Relaxed structures from a DFT study of the Σ65 (810)[001] symmetric tilt grain boundary in diamond-cubic Si

They can include metastable forms and reference structures, such as a clean host or a free molecule. Learned potentials proposed many of the starting structures, and made any amorphous part.

The cleaved cell (Si208), relaxed in r2SCAN:
208
Lattice="5.4442 0 0 2.7221 21.9464 0 0 0 48.3185" pbc="T T F"
Si 2.369 4.521 6.694
Si 0.894 2.777 7.183
Si 6.187 20.882 7.222
Si 2.201 10.015 7.376
Si 1.659 0.611 7.739
Si 6.112 8.341 7.746
Si 4.152 3.523 7.96
Si 2.085 15.487 8.064
Si 1.446 6.159 8.207
Si 5.997 13.824 8.384
Si 3.998 9.023 8.572
Si 5.596 19.183 8.654
Si 7.978 21.432 8.748
Si 6.77 11.645 8.872
Si 2.762 2.103 9.243
Si 3.888 14.473 9.22
Si 5.364 4.872 9.483
Si 6.613 17.158 9.485
Si 2.733 7.43 9.778
Si 3.803 19.837 9.954
Si 5.295 10.275 10.122
Si 4.03 0.567 10.437
Si 2.686 12.833 10.431
Si 1.305 3.341 10.651
Si 5.228 15.7 10.757
Si 4.025 5.977 11.069
Si 2.548 18.236 11.104
Si 1.29 8.705 11.229
Si 5.296 20.983 11.468
Si 3.989 11.374 11.724
Si 5.39 1.816 11.867
Si 6.678 14.106 11.863
Si 2.629 4.491 12.221
Si 3.913 16.777 12.36
Si 5.382 7.228 12.51
Si 6.638 19.432 12.617
Si 2.609 9.854 12.843
Si 1.265 0.251 13.006
Si 5.372 12.594 13.159
Si 3.997 2.979 13.376
Si 2.574 15.215 13.483
Si 1.27 5.712 13.714
Si 5.31 17.939 13.852
Si 4.004 8.386 14.051
Si 2.594 20.637 14.109
Si 6.722 11.072 14.367
Si 2.628 1.435 14.509
Si 3.977 13.718 14.687
Si 5.33 4.202 14.885
Si 6.673 16.395 15.012
Si 2.616 6.894 15.24
Si 3.949 19.138 15.339
Si 5.355 9.591 15.582
Si 6.694 21.825 15.629
Si 2.65 12.198 15.928
Si 1.256 2.649 15.999
Si 5.344 14.867 16.215
Si 3.958 5.385 16.414
Si 2.619 17.575 16.505
Si 1.283 8.103 16.787
Si 5.33 20.334 16.83
Si 5.319 1.097 17.105
Si 4.023 10.715 17.172
Si 2.58 3.842 17.54
Si 6.715 13.368 17.451
Si 3.97 16.029 17.704
Si 5.29 6.627 17.92
Si 6.683 18.777 17.977
Si 3.959 21.566 18.302
Si 2.662 9.215 18.387
Si 3.968 2.278 18.62
Si 5.388 11.879 18.729
Si 1.164 5.07 18.997
Si 2.661 14.512 18.977
Si 5.377 17.197 19.15
Si 2.628 20.002 19.419
Si 4.01 7.7 19.621
Si 2.539 0.851 19.825
Si 1.357 10.41 19.951
Si 5.26 3.522 20.133
Si 4.017 13.029 20.285
Si 6.716 15.704 20.44
Si 3.965 18.408 20.533
Si 2.521 6.097 20.611
Si 6.677 21.256 20.823
Si 5.46 8.916 21.155
Si 1.649 2.555 21.266
Si 3.411 4.129 21.541
Si 2.701 11.526 21.608
Si 5.415 14.225 21.774
Si 2.669 16.952 21.84
Si 5.34 19.661 21.884
Si 1.315 7.263 22.246
Si 4.836 0.397 22.683
Si 4.173 10.036 22.836
Si 6.779 12.773 23.149
Si 4.04 15.536 23.173
Si 6.735 18.264 23.189
Si 3.945 20.914 23.232
Si 0.408 2.424 23.252
Si 3.187 7.992 23.567
Si 5.075 6.385 23.739
Si 4.263 4.145 23.752
Si 2.997 0.133 24.161
Si 5.451 16.855 24.525
Si 2.752 19.469 24.546
Si 5.434 11.345 24.58
Si 2.716 14.144 24.552
Si 1.665 1.769 25.091
Si 2.346 8.223 25.72
Si 6.937 20.966 25.741
Si 3.023 3.478 25.887
Si 5.99 6.639 25.894
Si 6.855 15.585 25.906
Si 4.175 18.258 25.873
Si 4.114 12.847 25.976
Si 1.296 10.229 26.358
Si 0.214 0.652 26.616
Si 4.172 7.581 27.079
Si 5.487 19.795 27.087
Si 1.594 4.927 27.16
Si 2.741 17.046 27.234
Si 5.454 14.343 27.323
Si 4.255 2.259 27.58
Si 2.745 11.705 27.564
Si 5.485 9.189 28.106
Si 4.198 21.405 28.168
Si 2.88 6.328 28.546
Si 6.898 18.591 28.469
Si 4.155 15.848 28.646
Si 5.649 3.743 28.739
Si 6.852 13.205 28.844
Si 2.9 1.038 29.164
Si 4.077 10.632 29.25
Si 1.447 7.908 29.587
Si 2.8 20.182 29.594
Si 5.491 17.394 29.883
Si 4.254 5.168 30.034
Si 2.76 14.689 30.122
Si 1.51 2.538 30.316
Si 5.493 12.091 30.429
Si 6.923 21.759 30.715
Si 2.797 9.396 30.802
Si 4.176 18.981 31.051
Si 5.575 6.733 31.171
Si 6.892 16.232 31.343
Si 2.877 4 31.557
Si 4.135 13.568 31.664
Si 5.595 1.339 31.847
Si 1.399 10.888 31.962
Si 5.53 20.548 32.195
Si 4.181 8.227 32.345
Si 2.787 17.794 32.52
Si 1.486 5.533 32.705
Si 5.5 15.092 32.837
Si 4.23 2.808 33.081
Si 2.773 12.363 33.173
Si 1.487 0.153 33.377
Si 5.534 9.739 33.546
Si 6.884 19.337 33.687
Si 2.844 7.04 33.885
Si 4.176 16.639 34.018
Si 5.588 4.335 34.261
Si 6.839 13.882 34.327
Si 2.875 1.628 34.614
Si 4.126 11.218 34.741
Si 2.796 20.896 34.814
Si 1.478 8.561 35.058
Si 5.516 18.175 35.223
Si 4.185 5.845 35.42
Si 2.779 15.401 35.436
Si 1.531 3.159 35.802
Si 5.47 12.774 35.894
Si 4.223 0.4 36.126
Si 2.829 10.034 36.332
Si 4.129 19.754 36.332
Si 5.557 7.376 36.545
Si 6.924 16.897 36.64
Si 2.864 4.708 37.03
Si 4.074 14.325 37.049
Si 5.637 1.894 37.292
Si 6.802 11.552 37.402
Si 5.53 21.169 37.625
Si 4.264 8.84 37.839
Si 2.8 18.463 37.768
Si 1.454 6.311 38.149
Si 5.469 15.863 38.186
Si 4.338 3.46 38.447
Si 2.657 13.162 38.577
Si 1.566 0.771 38.901
Si 6.401 19.402 38.928
Si 5.604 10.393 39.059
Si 4.57 17.796 39.201
Si 2.801 7.834 39.397
Si 5.572 5.062 39.676
Si 6.416 14.398 39.763
Si 3.09 2.257 40.047
Si 3.621 11.386 40.01
Si 2.215 4.393 40.542
Si 1.899 9.744 40.582
Si 4.312 13.551 40.581
Si 3.718 6.074 40.718
Si 2.822 15.394 40.768
Si 3.416 21.523 40.808
Si 7.429 19.631 41.006
Si 3.354 17.57 41.226
Si 4.372 0.992 41.625
Si 5.714 21.171 41.592
